Relaxed surfaces of Sc2Mn2O7 (Fd-3m)

Miller indices refer to the conventional cell with roughly a = 9.6 Å. A slab's termination, or an adsorbate's site, needn't be the most stable one. Unless it was free, the lattice is the bulk crystal's, which may come from another functional.

A (111) slab (16 Mn, 56 O and 16 Sc atoms, net moment 50 μB), relaxed in r2SCAN with the first 38 atoms held:
88
Lattice="6.7715 0 0 0 11.7285 0 0 0 25.9578" pbc="T T F"
Sc 1.693 0.977 11.13
Mn 5.079 0.977 11.13
Mn 0 3.91 11.13
Mn 3.386 3.91 11.13
Mn 1.693 6.842 11.13
Sc 5.079 6.842 11.13
Mn 0 9.774 11.13
Mn 3.386 9.774 11.13
O 1.693 3.249 11.597
O 0.275 5.706 11.597
O 3.111 5.706 11.597
O 5.079 9.113 11.597
O 3.66 11.57 11.597
O 6.497 11.57 11.597
O 5.079 1.294 12.979
O 3.66 3.751 12.979
O 6.497 3.751 12.979
O 1.693 7.159 12.979
O 0.275 9.615 12.979
O 3.111 9.615 12.979
O 1.693 0.977 13.203
O 5.079 6.842 13.203
Sc 0 0 13.894
Sc 3.386 0 13.894
Sc 1.693 2.932 13.894
Mn 5.079 2.932 13.894
Sc 0 5.864 13.894
Sc 3.386 5.864 13.894
Mn 1.693 8.796 13.894
Sc 5.079 8.796 13.894
O 1.693 4.887 14.585
O 5.079 10.751 14.585
O 3.66 2.113 14.809
O 6.497 2.113 14.809
O 5.079 4.57 14.809
O 0.275 7.978 14.809
O 3.111 7.978 14.809
O 1.693 10.434 14.809
O 6.743 0.004 7.502
O 1.703 3.035 7.486
O 3.248 5.76 7.473
O 5.051 2.969 7.735
O 1.531 8.673 7.657
Mn 1.713 4.79 8.205
Mn 5.224 10.943 8.225
Sc 0.044 2.043 8.335
Sc 3.137 7.63 8.373
O 3.653 9.976 8.379
Sc 1.536 10.629 8.44
Sc 4.86 4.799 8.518
Sc 3.362 2.159 8.562
Sc 0.098 7.865 8.725
O 5.129 6.888 8.978
O 1.819 0.902 9.108
O 4.875 0.727 9.204
O 0.187 4.204 9.17
O 1.549 6.475 9.214
O 6.426 9.795 9.223
O 3.124 4.057 9.344
O 3.097 7.973 10.52
O 6.503 2.123 10.603
O 1.694 10.377 10.556
O 3.667 2.134 10.746
O 5.072 4.598 10.706
O 0.271 7.969 10.771
O 0.166 0.094 15.96
O 3.135 0.174 16.133
O 1.731 2.618 16.15
O 3.65 6.02 16.117
O 6.526 6.044 16.213
O 5.099 8.504 16.185
Mn 3.486 1.972 16.594
Sc 1.556 4.753 16.635
Mn 0.102 7.924 16.592
Sc 4.929 10.699 16.642
Mn 0.105 1.778 16.713
Mn 5.072 4.901 16.658
Mn 3.391 7.824 16.655
Mn 1.601 10.924 16.708
O 3.682 3.726 17.136
O 1.696 7.234 17.146
O 5.095 1.239 17.178
O 6.548 3.743 17.159
O 0.258 9.662 17.184
O 3.13 9.663 17.165
O 1.211 0.697 17.881
O 4.871 5.976 18.373
O 4.236 7.104 18.371
